Relaxed crystal structures

LiSbS2 (C2/c), relaxed in r2SCAN+rVV10:
{"group": "C2/c", "cell": {"a": 7.887, "b": 7.861, "c": 6.676, "beta": 125.77}, "sites": [["Li", "4e", 0, 0.1235, 0.25], ["Sb", "4e", 0, 0.6419, 0.25], ["S", "8f", 0.2303, 0.1501, 0.7417]]}

NaSbS2 (C2/c), relaxed in r2SCAN+rVV10:
{"group": "C2/c", "cell": {"a": 8.217, "b": 8.184, "c": 7.093, "beta": 127.59}, "sites": [["Na", "4e", 0, 0.1161, 0.25], ["Sb", "4e", 0, 0.6454, 0.25], ["S", "8f", 0.2316, 0.1598, 0.7583]]}

NaSbO2 (C2/c), relaxed in r2SCAN+rVV10:
{"group": "C2/c", "cell": {"a": 7.492, "b": 7.356, "c": 5.916, "beta": 132.88}, "sites": [["Na", "4e", 0, 0.1268, 0.25], ["Sb", "4e", 0, 0.6359, 0.25], ["O", "8f", 0.2029, 0.1907, 0.7535]]}

LiSbO2 (C2/c), relaxed in r2SCAN+rVV10:
{"group": "C2/c", "cell": {"a": 6.956, "b": 8.647, "c": 5.351, "beta": 131.59}, "sites": [["Li", "4e", 0, 0.2024, 0.25], ["Sb", "4e", 0, 0.6426, 0.25], ["O", "8f", 0.2182, 0.2147, 0.7377]]}

LiSbS2 (P21/m), relaxed in r2SCAN+rVV10:
{"group": "P2_1/m", "cell": {"a": 4.508, "b": 3.827, "c": 10.485, "beta": 85.12}, "sites": [["Li", "2e", 0.7359, 0.25, 0.0275], ["S", "2e", 0.2184, 0.25, 0.1107], ["Sb", "2e", 0.242, 0.25, 0.3386], ["S", "2e", 0.3934, 0.25, 0.6562]]}

SbAsP2 (Cm), relaxed in r2SCAN+rVV10:
{"group": "Cm", "cell": {"a": 11.215, "b": 3.667, "c": 4.553, "beta": 90.75}, "sites": [["Sb", "2a", 0.1205, 0, 0.056], ["P", "2a", 0.0955, 0.5, 0.4363], ["As", "2a", 0.8924, 0.5, 0.5523], ["P", "2a", 0.8985, 0, 0.894]]}

LaSbN2 (C2/c), relaxed in r2SCAN+rVV10:
{"group": "C2/c", "cell": {"a": 7.816, "b": 7.226, "c": 6.359, "beta": 130.9}, "sites": [["La", "4e", 0, 0.1175, 0.25], ["Sb", "4e", 0, 0.6409, 0.25], ["N", "8f", 0.2031, 0.183, 0.7432]]}
